Relaxed structures: bilayer TiVSe4

The layers stand free in vacuum.

One layer alone (4 Se, 1 Ti and 1 V atoms), relaxed in r2SCAN+rVV10:
6
Lattice="3.4578 0 0 0 6.0039 0 0 0 25.92" pbc="T T F"
Se 0 2.004 14.502
Se 1.729 4.975 14.479
V 1.729 2.977 16.032
Ti 0 5.978 16.032
Se 1.729 0.977 17.585
Se 0 3.948 17.562
